Relaxed structures: amorphous SiO2/HfO2 with an oxide layer of 75% Cs and 25% Ca

Each slab has the added oxide between SiO2 below and HfO2 above. Learned potentials melted, quenched and relaxed it. DFT then relaxed only its middle, for up to 12 steps.

A slab (Ca2Cs6Hf24O101Si24), relaxed in r2SCAN:
157
Lattice="10.5 0 0 0 10.5 0 0 0 30" pbc="T T F"
O 1.223 1.496 5.324
O 0.797 4.043 5.317
O 8.543 4.627 5.293
O 10.306 6.548 5.315
O 3.434 2.932 5.609
O 5.775 4.204 5.554
O 0.224 9.252 5.653
Si 10.056 5 5.798
Si 1.808 2.898 5.933
Si 1.114 0.074 6.106
Si 7.151 4.893 6.117
O 6.842 6.506 6.149
O 2.092 7.518 6.145
Si 0.482 7.724 6.197
O 2.669 10.062 6.159
Si 4.738 3.371 6.511
O 4.549 8.046 6.455
Si 3.081 8.616 6.793
Si 5.918 7.465 7.086
O 5.706 2.26 7.282
O 10.038 4.964 7.429
O 0.391 0.531 7.474
O 1.788 3.089 7.571
O 7.397 4.171 7.564
O 6.677 8.809 7.568
O 8.363 1.619 7.659
O 4.088 4.281 7.707
O 0.072 7.45 7.773
Si 7.131 2.637 8.048
Si 9.507 0.617 8.281
Si 2.647 4.184 8.443
O 1.87 5.605 8.433
O 5.611 6.534 8.378
O 2.691 8.867 8.358
O 8.942 9.605 8.386
Si 0.286 5.98 8.453
Si 7.537 9.067 8.914
O 9.906 1.056 9.745
O 7.115 2.688 9.656
O 7.642 7.652 9.686
Si 6.348 6.656 9.838
O 10.171 5.887 9.925
Si 2.794 9.287 9.881
O 6.775 10.081 9.946
O 2.766 3.767 10.025
O 4.129 10.216 9.968
O 1.535 10.093 10.455
O 6.916 5.356 10.556
O 9.875 3.38 10.739
O 2.829 7.917 10.748
Si 5.454 10.475 10.825
O 5.321 7.374 10.856
Si 9.832 1.822 11.122
Si 7.023 2.345 11.23
Si 10.186 4.887 11.197
O 5.661 1.494 11.333
Si 2.661 4.232 11.617
Si 3.925 7.142 11.636
O 8.347 1.499 11.745
O 3.612 5.583 11.78
O 1.146 4.883 11.873
Si 1.223 10.329 12.049
O 0.533 1.359 12.1
Si 7.344 5.144 12.149
O 9.007 5.347 12.204
O 5.326 9.686 12.222
O 6.969 3.555 12.286
O 2.743 10.371 12.748
O 3.035 3.212 12.757
Cs 8.071 8.509 12.759
O 0.256 9.358 12.792
O 3.851 7.869 13.115
O 6.681 6.056 13.22
Si 4.072 9.509 13.277
Cs 0.963 6.985 14.154
Ca 3.269 1.657 14.488
Cs 4.422 5.176 14.709
O 4.422 10.13 14.67
Cs 9.456 0.801 14.987
O 1.861 0.991 16.239
O 4.125 2.665 16.334
O 9.862 6.051 16.401
O 10.464 8.873 16.388
O 2.092 5.22 16.508
O 2.785 8 16.572
Cs 5.696 8.421 16.659
Hf 0.344 4.521 17.114
Hf 1.672 9.648 17.065
O 9.673 2.844 17.27
Cs 6.694 3.866 17.34
Hf 3.098 1.99 17.776
Hf 9.622 7.595 17.798
Hf 2.518 6.602 17.902
O 8.197 9.088 17.991
O 3.404 10.413 18.071
O 4.332 6.008 18.407
O 8.158 6.23 18.357
O 1.644 3.261 18.566
O 0.632 0.132 18.679
O 0.627 5.695 18.694
O 1.168 8.143 18.663
Hf 9.797 1.676 18.911
O 7.89 1.176 19.131
O 4.462 1.848 19.317
O 3.854 8.332 19.742
Hf 7.837 9.611 19.852
Hf 4.154 10.344 19.929
O 9.384 8.047 20.015
O 6.552 7.874 20.12
O 10.15 2.871 20.32
Hf 0.919 4.415 20.278
Hf 7.998 6.39 20.276
Hf 4.701 6.654 20.266
Hf 0.698 9.328 20.273
Ca 6.4 2.29 20.542
O 6.263 5.265 20.705
O 2.712 5.386 20.726
O 6.085 10.491 20.705
O 9.6 10.453 20.74
O 9.674 5.353 20.842
O 2.392 10.373 20.808
O 0.878 1.462 22.426
O 4.385 1.458 22.42
O 7.89 1.458 22.421
O 0.888 6.714 22.434
O 4.394 6.713 22.426
O 7.889 6.711 22.43
O 0.886 4.188 22.624
O 4.389 4.185 22.611
O 7.888 4.184 22.62
O 0.884 9.433 22.626
O 4.385 9.433 22.619
O 7.888 9.43 22.622
Hf 6.137 0.047 22.903
Hf 2.635 0.05 22.909
Hf 9.634 0.05 22.91
Hf 2.639 5.304 22.91
Hf 6.139 5.302 22.908
Hf 9.636 5.303 22.916
Hf 0.885 2.715 24.01
Hf 4.387 2.715 24.002
Hf 7.886 2.711 24.007
Hf 0.886 7.966 24.02
Hf 4.388 7.964 24.013
Hf 7.886 7.963 24.016
O 2.634 1.423 24.377
O 6.137 1.419 24.372
O 9.632 1.42 24.383
O 2.64 3.863 24.432
O 6.134 3.861 24.433
O 9.634 3.862 24.44
O 2.645 6.672 24.385
O 6.138 6.669 24.386
O 9.636 6.671 24.392
O 2.636 9.115 24.44
O 6.136 9.113 24.436
O 9.634 9.114 24.444

A slab (Ca2Cs6Hf24O101Si24), relaxed in r2SCAN:
157
Lattice="10.5 0 0 0 10.5 0 0 0 30" pbc="T T F"
O 5.078 5.465 5.309
O 4.267 8.167 5.255
O 4.216 2.88 5.384
O 3.462 0.288 5.498
O 9.48 2.924 5.696
O 6.843 3.628 5.748
O 1.594 2.156 5.778
Si 5.203 6.975 5.934
O 1.657 8.867 5.894
Si 5.261 3.991 6.009
O 6.788 7.422 6.037
Si 3.259 9.254 6.006
O 10.28 0.239 6.131
Si 3.172 1.799 6.055
O 8.656 5.58 6.218
Si 0.085 1.847 6.327
Si 8.335 3.964 6.322
O 9.494 8.159 6.267
Si 0.212 9.227 6.618
Si 8.275 7.118 6.699
O 4.516 6.729 7.374
O 4.916 3.97 7.621
O 3.715 9.208 7.576
O 3.427 1.845 7.666
O 0.013 2.103 7.928
O 8.313 3.641 7.903
Cs 1.553 4.748 8.216
O 0.502 9.185 8.236
O 8.092 7.309 8.319
Si 3.869 7.798 8.374
Si 4.4 2.756 8.594
Si 9.313 2.744 8.796
O 2.362 7.375 8.802
O 5.733 1.923 8.989
O 8.289 1.562 9.238
Si 1.081 8.183 9.34
O 0.004 6.979 9.454
O 4.735 7.844 9.7
Si 8.924 7.277 9.771
O 3.541 3.233 9.886
Si 6.938 1.954 10.053
O 9.985 3.296 10.137
O 8.49 5.924 10.512
O 7.099 3.487 10.59
O 9.008 8.716 10.566
O 1.53 9.065 10.57
O 6.037 5.877 10.919
O 6.616 0.766 11.058
Si 5.337 7.323 11.129
O 9.967 0.76 11.234
Si 7.355 4.983 11.235
Si 10.354 2.34 11.476
O 1.455 2.549 11.495
Si 2.974 3.116 11.476
O 6.317 8.545 11.517
Si 9.42 9.808 11.787
O 2.983 4.671 11.981
Si 6.55 10.042 12.122
O 3.826 1.939 12.202
O 4.242 7.051 12.242
Si 1.641 8.833 12.188
O 1.791 7.228 12.415
O 9.549 2.882 12.723
O 0.125 9.204 12.697
O 2.778 9.867 12.668
O 8.082 9.988 12.688
O 7.749 4.777 12.757
Si 3.001 6.144 12.847
O 5.322 10.397 13.084
Si 3.805 0.581 13.231
Si 8.643 3.801 13.793
O 3.066 5.929 14.378
O 3.52 0.948 14.705
O 7.654 2.982 14.739
O 9.571 4.609 14.797
Cs 4.851 3.728 15
Cs 0.521 7.088 15.704
Cs 4.335 8.437 15.665
O 7.197 7.967 15.884
Cs 7.415 0.333 16.288
Cs 1.662 2.239 16.571
Hf 8.471 4.003 16.619
O 6.625 4.902 16.804
O 9.427 2.384 17.11
O 9.166 5.773 17.206
Hf 7.236 6.771 17.314
O 5.61 7.432 18.445
O 5.745 0.158 18.8
O 0.531 0.658 18.814
O 3.406 4.143 18.802
O 3.124 0.175 18.883
O 0.477 3.992 18.904
O 8.315 3.955 18.88
O 0.462 7.302 18.873
O 8.296 7.405 18.944
O 8.383 0.591 19.003
O 3.161 7.492 18.957
Ca 4.406 2.03 19.063
Hf 9.746 2.16 19.208
Ca 9.765 9.26 19.161
Hf 9.848 5.697 19.301
Hf 4.314 5.833 19.292
Hf 4.431 9.189 19.35
O 6.04 5.565 20.27
Hf 7.058 0.422 20.425
O 6.084 2.313 20.38
Hf 1.812 0.475 20.454
Hf 1.882 3.893 20.484
Hf 1.746 7.513 20.509
Hf 7.241 3.882 20.584
Hf 7.169 7.505 20.596
O 0.701 2.254 20.738
O 5.894 9.054 20.733
O 0.779 9.239 20.739
O 0.784 5.671 20.799
O 3.193 2.217 20.917
O 8.555 2.263 20.984
O 3.316 5.748 20.966
O 8.541 5.722 20.966
O 3.278 9.18 20.999
O 8.384 9.161 20.982
O 2.099 0.457 22.634
O 7.349 0.454 22.635
O 2.099 3.955 22.636
O 7.347 3.956 22.636
O 2.099 7.456 22.634
O 7.349 7.452 22.634
O 4.627 0.456 22.835
O 9.879 0.453 22.834
O 4.627 3.959 22.834
O 9.877 3.95 22.835
O 4.628 7.456 22.833
O 9.878 7.454 22.832
Hf 3.517 2.207 23.119
Hf 8.766 2.202 23.12
Hf 3.516 5.708 23.119
Hf 8.767 5.703 23.119
Hf 3.516 9.205 23.119
Hf 8.767 9.204 23.119
Hf 0.855 0.451 24.222
Hf 6.102 0.454 24.222
Hf 0.853 3.951 24.222
Hf 6.101 3.956 24.223
Hf 0.852 7.452 24.221
Hf 6.104 7.454 24.221
O 2.15 2.203 24.592
O 4.956 2.208 24.647
O 7.397 2.204 24.591
O 10.209 2.201 24.647
O 2.151 5.706 24.593
O 4.959 5.708 24.646
O 7.401 5.707 24.594
O 10.21 5.702 24.644
O 2.15 9.204 24.592
O 4.958 9.204 24.646
O 7.399 9.207 24.591
O 10.209 9.202 24.646

A slab (Ca2Cs6Hf24O101Si24), relaxed in r2SCAN:
157
Lattice="10.5 0 0 0 10.5 0 0 0 30" pbc="T T F"
O 6.141 0.869 5.211
O 4.824 8.987 5.332
O 6.362 3.542 5.437
O 5.346 5.989 5.389
O 8.602 1.873 5.497
O 3.577 0.885 5.831
Si 7.016 2.098 5.838
Si 4.957 0.007 5.939
O 0.947 1.643 5.972
O 10.083 3.88 5.96
O 9.335 6.486 6.022
Si 5.143 7.518 5.999
O 1.465 5.712 6.065
Si 9.977 2.309 6.306
Si 5.979 4.816 6.367
Si 10.425 5.354 6.517
O 6.708 7.78 6.479
O 1.809 9.721 6.623
Si 2.174 0.802 6.652
Si 7.979 6.825 6.897
O 3.753 7.246 6.862
O 7.331 5.355 7.086
Si 2.366 6.455 7.216
O 6.782 2.084 7.45
O 5.356 10.391 7.536
O 5.014 4.557 7.648
O 1.222 7.476 7.761
O 9.706 1.882 7.853
Si 1.21 9.049 7.971
O 10.347 5.186 8.132
O 2.41 1.189 8.248
O 8.545 7.534 8.217
O 10.334 9.829 8.246
Si 6.513 0.741 8.307
O 2.702 5.34 8.343
O 7.905 10.429 8.326
Si 9.359 0.531 8.687
O 1.134 3.225 8.746
Si 4.13 4.897 8.964
Si 0.874 4.696 9.261
O 2.105 9.211 9.287
Si 1.311 1.781 9.456
O 3.907 3.53 9.749
Si 8.331 7.578 9.807
O 6.429 1.125 9.851
O 10.381 1.065 9.925
O 4.824 5.972 9.953
O 7.36 6.389 10.259
O 0.966 5.296 10.648
O 4.254 8.886 10.633
O 8.929 8.65 10.698
Si 2.631 9.046 10.767
O 1.977 2.206 10.865
O 4.281 1.24 11.062
Si 3.506 2.645 11.063
Si 5.982 6.112 11.126
Si 5.842 1.031 11.356
O 2.269 10.253 11.801
O 2.122 7.91 11.856
O 6.133 4.823 12.05
O 5.788 7.405 12.085
Si 5.028 8.842 12.071
O 6.096 10.081 12.052
O 6.375 2.243 12.266
O 3.966 3.427 12.39
Si 5.546 3.533 12.94
Si 2.325 9.132 13.052
Cs 0.195 6.1 13.281
O 3.994 8.969 13.32
O 1.379 9.414 14.229
O 5.652 3.574 14.49
Cs 8.688 0.081 14.606
Cs 2.481 1.919 14.931
O 1.298 4.348 15.176
Cs 4.934 6.504 15.645
O 1.711 6.932 15.729
Si 1.586 5.436 16.321
Cs 8.812 7.404 16.477
Ca 1.797 9.055 16.526
Cs 9.441 2.992 16.655
Ca 5.797 2.65 16.789
O 6.945 0.725 16.874
O 10.377 10.179 16.86
O 3.337 0.188 16.95
O 2.966 5.128 17.207
O 0.266 5.364 17.339
O 6.771 4.623 17.389
O 8.466 9.194 18.636
Hf 6.91 0.087 18.727
O 1.417 1.524 18.813
O 5.181 1.649 18.791
O 5.118 6.824 18.819
O 1.726 9.496 18.802
O 5.139 9.526 18.784
Hf 10.346 10.474 18.775
Hf 3.432 0.241 18.859
O 8.695 1.314 18.929
O 1.644 6.935 18.972
Hf 3.342 5.707 19.131
O 8.611 6.365 19.076
Hf 6.665 5.42 19.167
Hf 0.085 5.559 19.335
O 4.763 4.37 19.62
O 10.024 3.711 19.849
O 1.901 4.486 19.893
O 7.112 3.808 20.276
Hf 1.437 2.621 20.429
Hf 8.537 8.036 20.414
Hf 5.144 8.22 20.442
O 10.301 9.171 20.432
Hf 8.608 2.467 20.541
Hf 5.263 2.667 20.497
Hf 1.685 8.267 20.498
O 6.9 9.219 20.615
O 3.419 9.373 20.645
O 3.346 1.777 20.788
O 6.834 1.371 20.929
O 6.788 6.702 20.937
O 3.39 6.793 20.93
O 10.369 1.429 21.032
O 10.405 6.706 20.993
O 1.608 2.656 22.616
O 5.102 2.658 22.614
O 8.61 2.655 22.613
O 1.607 7.905 22.611
O 5.102 7.907 22.611
O 8.61 7.906 22.609
O 1.611 0.129 22.806
O 5.11 0.133 22.805
O 8.611 0.131 22.807
O 1.612 5.377 22.807
O 5.109 5.381 22.806
O 8.612 5.379 22.801
Hf 3.359 1.25 23.099
Hf 6.861 1.248 23.097
Hf 10.362 1.247 23.099
Hf 3.36 6.498 23.098
Hf 6.862 6.497 23.093
Hf 10.362 6.496 23.094
Hf 1.611 3.912 24.2
Hf 5.11 3.915 24.198
Hf 8.612 3.913 24.194
Hf 1.61 9.161 24.196
Hf 5.109 9.164 24.195
Hf 8.611 9.16 24.194
O 3.359 2.622 24.571
O 6.859 2.623 24.565
O 10.361 2.62 24.569
O 3.363 5.064 24.627
O 6.863 5.063 24.621
O 10.359 5.063 24.623
O 3.358 7.872 24.567
O 6.86 7.871 24.561
O 10.36 7.869 24.564
O 3.361 10.313 24.625
O 6.86 10.312 24.624
O 10.361 10.31 24.626

A slab (Ca2Cs6Hf24O101Si24), relaxed in r2SCAN:
157
Lattice="10.5 0 0 0 10.5 0 0 0 30" pbc="T T F"
O 1.266 4.502 5.21
O 0.423 7.21 5.319
O 9.204 5.132 5.387
O 2.024 1.841 5.536
O 6.231 4.824 5.575
O 7.524 7.031 5.644
O 1.295 9.807 5.603
O 6.347 9.361 5.725
Si 0.225 5.643 5.775
O 9.134 9.117 5.758
O 3.734 3.728 5.919
Si 2.143 3.384 6.039
Si 7.704 5.474 5.982
Si 0.193 8.676 6.043
O 3.873 10.435 6.127
Si 7.675 8.526 6.205
Si 2.305 0.413 6.269
Si 4.957 4.532 6.604
Si 5.14 9.681 6.8
O 4.251 5.845 7.242
O 0.579 5.734 7.369
O 7.866 5.01 7.53
O 4.654 8.32 7.539
O 1.551 3.405 7.581
O 0.396 8.59 7.635
O 5.615 3.677 7.82
O 7.579 8.41 7.831
O 2.048 0.667 7.853
O 5.914 10.472 8.002
O 7.849 2.363 8.27
Si 7.139 3.821 8.35
Si 4.088 7.032 8.329
Si 1.022 4.642 8.493
O 2.556 7.418 8.68
Si 7.001 9.549 8.825
Si 1.189 8.236 8.983
O 8.147 0.067 9.226
Si 1.765 0.569 9.441
O 10.161 4.763 9.473
O 2.184 4.84 9.612
Si 7.722 1.56 9.694
O 4.813 6.591 9.7
O 1.746 9.493 9.822
O 7.083 4.228 9.931
O 0.375 7.288 9.934
O 0.36 1.097 9.997
O 6.39 8.874 10.148
O 6.252 1.912 10.221
O 2.917 1.247 10.349
Si 10.152 6.003 10.56
O 4.4 3.413 10.67
O 8.674 1.7 11.012
Si 6.021 3.499 10.993
Si 2.122 4.881 11.243
O 8.871 6.755 11.197
O 9.592 9.539 11.25
Si 9.926 0.682 11.306
Si 4.784 6.309 11.3
Si 3.418 2.376 11.384
O 0.666 5.439 11.735
Si 6.204 8.917 11.748
O 5.772 5.138 11.758
O 3.236 5.94 11.776
O 2.22 3.383 11.892
O 5.083 7.748 12.069
Si 9.114 8.204 12.101
O 5.771 10.393 12.225
O 6.369 2.787 12.486
O 7.554 8.508 12.541
O 4.05 1.672 12.726
O 10.467 1.002 12.758
Cs 2.056 9.178 12.807
Si 5.69 1.356 13.001
O 10.051 7.824 13.298
Cs 7.953 5.321 13.643
Ca 8.777 1.219 14.408
O 6.245 1.151 14.47
Cs 1.714 2.016 14.812
Cs 0.954 5.947 14.848
O 9.54 3.21 15.146
O 10.102 10.339 15.495
Cs 5.654 3.484 16.149
O 8.158 5.221 16.58
Cs 5.246 9.391 16.643
O 8.08 8.274 16.922
Hf 9.319 3.518 17.015
Hf 9.8 9.294 16.999
O 0.638 7.828 17.136
O 8.326 1.841 17.32
O 0.69 2.861 17.497
Hf 8.185 6.589 17.984
O 5.872 1.152 18.314
O 9.953 5.427 18.531
O 10.278 0.018 18.556
O 2.487 5.863 18.555
O 2.839 0.591 18.733
O 6.509 6.345 18.927
Hf 0.873 6.906 18.898
O 7.922 3.822 19.044
Hf 1.041 1.71 19.06
O 4.616 3.945 19.053
Hf 7.642 1.722 19.211
O 9.297 7.935 19.355
Hf 4.444 1.886 19.469
O 4.17 8.475 19.601
O 9.877 2.531 19.947
O 2.461 2.895 19.913
Hf 3.004 4.814 20.109
O 1.248 8.417 20.149
Hf 6.297 4.588 20.189
Hf 9.667 4.438 20.349
Hf 2.898 9.692 20.294
O 6.206 2.57 20.414
Hf 9.932 9.584 20.361
Ca 5.974 7.965 20.535
O 8.22 0.237 20.565
O 0.979 5.482 20.727
O 1.013 0.401 20.843
O 4.399 0.521 20.911
O 8.069 5.547 20.913
O 4.667 5.744 20.899
O 2.818 4.361 22.491
O 6.322 4.353 22.494
O 9.818 4.356 22.491
O 2.813 9.607 22.49
O 6.319 9.603 22.496
O 9.81 9.606 22.494
O 2.818 1.631 22.692
O 6.319 1.628 22.699
O 9.816 1.631 22.695
O 2.816 6.883 22.676
O 6.315 6.877 22.684
O 9.813 6.881 22.68
Hf 1.065 0.517 22.98
Hf 4.566 0.517 22.986
Hf 8.067 0.514 22.987
Hf 1.065 5.766 22.969
Hf 4.564 5.764 22.974
Hf 8.065 5.762 22.974
Hf 2.818 3.103 24.076
Hf 6.32 3.099 24.081
Hf 9.82 3.102 24.079
Hf 2.814 8.347 24.07
Hf 6.316 8.345 24.074
Hf 9.814 8.345 24.073
O 1.067 4.392 24.442
O 4.566 4.39 24.446
O 8.07 4.389 24.449
O 1.061 9.636 24.445
O 4.561 9.635 24.448
O 8.07 1.949 24.515
O 1.069 1.951 24.508
O 4.568 1.951 24.513
O 1.066 7.196 24.496
O 4.563 7.195 24.5
O 8.065 7.193 24.501
O 8.064 9.633 24.454

A slab (Ca2Cs6Hf24O101Si24), relaxed in r2SCAN:
157
Lattice="10.5 0 0 0 10.5 0 0 0 30" pbc="T T F"
O 4.432 2.27 5.171
O 1.666 3.479 5.288
O 6.175 0.134 5.456
O 9.395 3.806 5.515
O 7.003 2.709 5.588
O 8.606 9.774 5.84
Si 5.783 1.675 5.898
Si 3.135 2.977 5.904
O 7.207 5.324 6.131
O 6.801 7.912 6.113
Si 0.353 3.848 6.239
Si 7.929 3.869 6.241
O 0.163 8.031 6.162
Si 7.053 9.508 6.282
O 0.58 0.2 6.396
O 3.737 4.37 6.469
O 2.503 6.864 6.615
Si 10.016 9.482 6.579
O 2.725 1.775 6.909
O 0.433 5.36 6.856
Si 6.63 6.561 7.018
Si 0.928 6.899 7.069
Si 3.577 5.791 7.215
O 5.041 6.431 7.306
Si 1.262 1.297 7.399
O 0.365 2.667 7.386
O 5.627 1.62 7.532
O 8.175 3.65 7.828
O 6.676 9.743 7.855
O 9.646 9.429 8.147
O 7.392 6.573 8.462
Si 6.426 0.661 8.59
O 2.892 5.455 8.646
O 0.65 7.372 8.624
O 1.536 0.612 8.828
O 7.923 1.244 8.853
O 3.789 0.085 9.099
Si 7.952 2.858 9.245
O 3.419 2.787 9.351
Si 10.38 8.581 9.36
Si 2.806 1.278 9.608
Si 3.263 4.356 9.809
O 4.489 7.958 9.839
O 6.584 3.095 10.002
Si 7.852 6.949 9.968
O 9.123 7.923 10.138
Si 4.504 9.576 10.146
O 5.917 10.456 10.092
O 9.232 3.22 10.29
O 0.851 9.3 10.443
O 4.508 5.263 10.48
O 8.096 5.473 10.602
O 2.245 4.186 11.035
O 0.142 5.518 11
Si 4.064 6.83 10.964
O 6.798 7.584 10.997
O 2.257 1.105 11.122
Si 9.344 4.605 11.146
O 2.475 6.765 11.265
O 3.492 9.507 11.456
Si 1.871 10.017 11.56
Ca 6.154 4.223 11.787
Si 1.569 5.482 11.813
Cs 8.598 0.119 12.395
O 4.828 6.981 12.395
Si 6.414 7.44 12.6
O 9.053 4.398 12.761
O 1.248 9.967 12.98
O 7.099 6.013 13.124
O 1.496 5.315 13.352
O 6.705 8.691 13.457
O 6.122 3.035 13.594
Cs 4.852 0.323 13.854
Cs 1.563 2.404 13.886
Si 8.381 5.358 13.924
Cs 2.299 7.747 14.57
O 9.064 6.463 14.869
Si 6.854 2.974 15.014
O 7.842 4.359 15.113
O 7.671 1.645 15.35
O 2.559 0.487 15.758
O 5.859 3.206 16.312
O 5.872 6.184 16.518
Hf 7.856 6.366 16.594
O 5.184 9.834 16.649
Cs 10.008 9.733 16.912
O 7.478 8.154 17.143
Cs 10.176 3.262 17.236
Ca 6.546 1.07 17.311
Hf 3.306 10.413 17.34
Hf 4.929 4.564 17.485
O 3.205 8.394 17.51
O 3.261 3.571 17.606
Hf 5.494 8.128 17.638
O 8.46 5.638 18.28
O 8.379 0.982 18.501
O 1.846 0.734 18.645
O 4.506 1.081 18.694
O 4.476 6.425 18.717
O 1.506 5.95 18.823
O 5.719 4.109 19.172
Hf 2.907 2.489 19.279
Hf 2.518 7.581 19.253
O 5.742 9.055 19.328
O 0.872 8.711 19.487
O 1.077 3.209 19.651
O 8.539 3.408 20.13
Hf 8.424 1.473 20.32
Hf 8.382 5.302 20.308
O 3.233 9.186 20.397
Hf 4.87 10.444 20.444
Hf 1.427 4.932 20.494
Hf 4.828 5.362 20.488
Hf 1.433 10.319 20.453
O 3.355 3.956 20.564
O 10.139 5.958 20.93
O 6.659 6.156 20.948
O 10.237 0.896 20.954
O 6.551 1.048 20.956
O 3.128 1.158 20.967
O 3.048 6.433 20.969
O 1.391 5.053 22.624
O 4.89 5.055 22.622
O 8.4 5.054 22.623
O 1.392 10.303 22.623
O 4.894 10.307 22.622
O 8.4 10.302 22.623
O 1.392 2.331 22.819
O 4.889 2.334 22.816
O 8.389 2.331 22.821
O 1.388 7.581 22.822
O 4.888 7.582 22.819
O 8.386 7.58 22.821
Hf 3.14 1.219 23.106
Hf 6.638 1.221 23.107
Hf 10.14 1.218 23.106
Hf 3.137 6.47 23.108
Hf 6.637 6.47 23.109
Hf 10.138 6.468 23.109
Hf 1.391 3.804 24.208
Hf 4.889 3.805 24.206
Hf 8.393 3.804 24.207
Hf 1.389 9.055 24.208
Hf 4.889 9.056 24.208
Hf 8.389 9.054 24.208
O 3.141 2.659 24.632
O 6.637 2.66 24.632
O 10.141 2.658 24.63
O 3.139 5.101 24.581
O 6.64 5.099 24.578
O 10.142 5.099 24.583
O 3.14 7.91 24.633
O 6.635 7.908 24.636
O 10.137 7.908 24.633
O 6.641 10.35 24.577
O 10.141 10.348 24.581
O 3.139 10.35 24.579

A slab (Ca2Cs6Hf24O101Si24), relaxed in r2SCAN:
157
Lattice="10.5 0 0 0 10.5 0 0 0 30" pbc="T T F"
O 7.487 4.775 5.197
O 4.785 4.361 5.306
O 6.222 2.207 5.469
O 9.976 4.324 5.63
O 2.153 3.563 5.666
O 9.567 6.902 5.662
Si 6.265 3.812 5.755
O 1.538 8.068 5.882
O 0.274 1.742 5.955
Si 8.825 5.439 5.959
O 6.051 10.086 6.028
O 8.296 1.01 6.122
O 9.984 9.557 6.051
Si 0.625 3.317 6.2
Si 3.409 4.463 6.189
O 2.889 5.972 6.21
O 4.306 8.141 6.285
Si 10.488 8.053 6.399
Si 9.77 0.587 6.543
Si 6.728 1.001 6.452
Si 2.859 7.511 6.65
Si 5.507 8.925 7.032
O 6.395 3.799 7.375
O 8.242 5.737 7.446
O 6.797 7.999 7.47
O 3.838 4.085 7.723
O 0.604 3.731 7.754
O 9.853 0.628 8.15
O 6.477 1.127 8.08
O 0.049 7.833 8.051
O 2.609 7.785 8.234
Si 7.15 6.618 8.263
Si 5.287 4.387 8.384
O 4.895 9.647 8.35
O 5.663 5.964 8.451
Si 1.271 8.185 9.069
Si 5.651 0.328 9.191
Si 0.372 3.43 9.33
O 1.179 9.756 9.515
Si 0.098 0.489 9.554
O 7.78 6.846 9.744
O 0.89 1.915 9.777
O 5.398 3.669 9.797
O 4.478 1.227 9.881
O 9.376 3.505 9.903
O 1.105 4.732 9.935
O 6.722 10.194 10.242
O 1.299 7.324 10.439
O 9.455 0.164 10.655
Si 4.533 2.65 10.688
O 7.531 2.012 10.777
Si 0.819 5.874 11.026
O 3.167 3.462 11.07
Si 7.881 0.468 11.159
Si 8.43 3.291 11.242
Si 8.114 6.201 11.226
O 7.543 4.665 11.285
O 9.77 6.084 11.415
Cs 4.692 8.405 11.57
O 5.159 2.271 12.118
O 4.46 5.663 12.119
Si 3.246 4.674 12.231
O 1.768 5.424 12.28
O 7.487 6.977 12.448
O 7.813 0.109 12.689
O 9.057 2.986 12.672
Cs 1.113 1.844 13.199
Cs 9.838 8.597 13.493
Si 4.736 2.681 13.637
O 3.486 3.769 13.603
Ca 6.148 5.526 13.64
Ca 7.781 1.705 14.217
O 4.065 1.382 14.294
O 6.056 3.232 14.326
O 5.004 9.423 14.362
O 2.283 10.03 14.739
Si 3.841 10.392 14.92
O 5.825 5.987 15.768
O 7.885 8.217 15.845
O 7.5 0.266 15.963
Hf 6.235 9.204 15.98
O 0.538 1.549 16.178
Cs 9.041 5.742 16.419
O 3.988 -0.001 16.544
O 0.181 9.194 16.529
Hf 1.699 10.404 16.756
Cs 4.082 3.06 16.984
O 4.857 8.037 17.098
Si 5.429 6.49 17.223
Hf 8.853 9.533 17.177
Hf 0.053 2.405 17.96
O 4.323 5.688 18.106
O 6.726 9.323 18.111
O 9.213 0.683 18.331
O 9.007 3.69 18.328
O 6.71 6.407 18.316
O 1.62 1.169 18.399
O 1.414 3.841 18.393
O 2.493 9.443 18.533
O 9.035 8.219 18.692
Hf 4.494 9.372 18.855
O 5.157 0.733 19.044
O 5.427 3.575 19.445
Hf 7.271 8.119 19.575
Cs 1.129 7.266 19.837
Hf 5.265 5.51 19.885
O 5.244 7.755 19.888
Hf 2.013 0.364 20.176
O 10.379 2.238 20.151
Hf 8.933 0.623 20.301
Hf 1.876 3.733 20.298
Hf 8.768 3.826 20.269
Hf 5.363 1.987 20.478
O 3.121 2.106 20.463
O 7.534 2.123 20.499
O 3.446 4.961 20.739
O 7.224 5.131 20.731
O 7.403 9.84 20.718
O 0.085 4.722 20.806
O 3.647 9.935 20.773
O 0.188 10.151 20.784
O 1.885 3.372 22.445
O 5.387 3.369 22.443
O 8.882 3.371 22.442
O 1.889 8.622 22.449
O 5.383 8.62 22.443
O 8.884 8.62 22.445
O 1.885 0.65 22.641
O 5.383 0.649 22.642
O 8.884 0.647 22.639
O 1.885 5.9 22.639
O 5.385 5.898 22.637
O 8.885 5.899 22.64
Hf 0.134 4.787 22.927
Hf 3.635 4.786 22.926
Hf 7.134 4.786 22.926
Hf 0.134 10.037 22.93
Hf 3.634 10.035 22.931
Hf 7.132 10.036 22.927
Hf 1.884 2.123 24.029
Hf 5.384 2.123 24.03
Hf 8.883 2.124 24.027
Hf 1.886 7.371 24.032
Hf 5.385 7.372 24.027
Hf 8.885 7.372 24.03
O 0.131 3.419 24.401
O 3.635 3.418 24.401
O 7.134 3.42 24.404
O 0.134 8.668 24.405
O 3.638 8.667 24.407
O 7.132 8.669 24.402
O 0.134 0.978 24.454
O 3.632 0.976 24.456
O 7.135 0.977 24.452
O 0.136 6.226 24.454
O 3.636 6.225 24.452
O 7.135 6.227 24.451
